Relaxed structures from a DFT study of gaseous GaMe2(nBu); name: butyldimethylgallium

They can include metastable forms and fragments. An ion may have rearranged or come apart. Learned potentials proposed many of the starting structures.

The neutral form of GaMe2(nBu) (6 C, 1 Ga and 15 H atoms, singlet), relaxed in ωB97X-D3(BJ):
22
pbc="F F F"
Ga 0.064 -0.687 1.016
C 1.677 -0.622 2.154
H 1.435 -1.015 3.157
H 2.485 -1.253 1.751
H 2.062 0.401 2.286
C -0.47 -2.41 0.21
H -0.816 -3.102 0.997
H 0.385 -2.897 -0.287
H -1.283 -2.306 -0.525
C 0.888 0.528 -1.555
C -0.241 1.561 -1.54
C -1.451 1.159 -0.688
C -1.106 0.892 0.784
H 1.664 0.785 -2.292
H 1.42 0.476 -0.585
H 0.513 -0.477 -1.809
H -0.575 1.738 -2.577
H 0.156 2.526 -1.178
H -1.91 0.256 -1.132
H -2.213 1.955 -0.772
H -2.037 0.706 1.35
H -0.645 1.788 1.236

The cation of GaMe2(nBu) (6 C, 1 Ga and 15 H atoms, charge +1, doublet), relaxed in ωB97X-D3(BJ):
22
pbc="F F F"
Ga 0.327 -0.963 0.912
C 1.681 -0.361 2.151
H 1.281 -0.411 3.176
H 2.557 -1.025 2.084
H 1.995 0.672 1.944
C -0.595 -2.411 0.032
H -1.039 -3.066 0.798
H 0.133 -3 -0.547
H -1.388 -2.06 -0.64
C 0.894 0.444 -1.547
C -0.192 1.515 -1.454
C -1.401 1.087 -0.614
C -1.121 0.835 0.828
H 1.691 0.733 -2.248
H 1.44 0.314 -0.586
H 0.498 -0.524 -1.895
H -0.544 1.757 -2.468
H 0.235 2.446 -1.046
H -1.922 0.229 -1.068
H -2.153 1.907 -0.617
H -1.892 0.336 1.434
H -0.485 1.547 1.371

The anion of GaMe2(nBu) (6 C, 1 Ga and 15 H atoms, charge -1, doublet), relaxed in ωB97X-D3(BJ):
22
pbc="F F F"
Ga -0.622 1.639 1.048
C 0.223 2.499 2.688
H 0.043 1.91 3.605
H -0.162 3.519 2.861
H 1.321 2.573 2.545
C -0.22 2.737 -0.621
H 0.873 2.738 -0.809
H -0.715 2.333 -1.521
H -0.541 3.787 -0.502
C -0.202 -3.011 -2.001
C 0.259 -2.35 -0.7
C -0.324 -0.948 -0.481
C 0.113 -0.25 0.806
H 0.232 -4.018 -2.134
H 0.086 -2.404 -2.876
H -1.3 -3.114 -2.023
H -0.014 -2.99 0.159
H 1.363 -2.286 -0.689
H -1.429 -1.019 -0.503
H -0.057 -0.317 -1.351
H -0.152 -0.872 1.682
H 1.22 -0.156 0.817
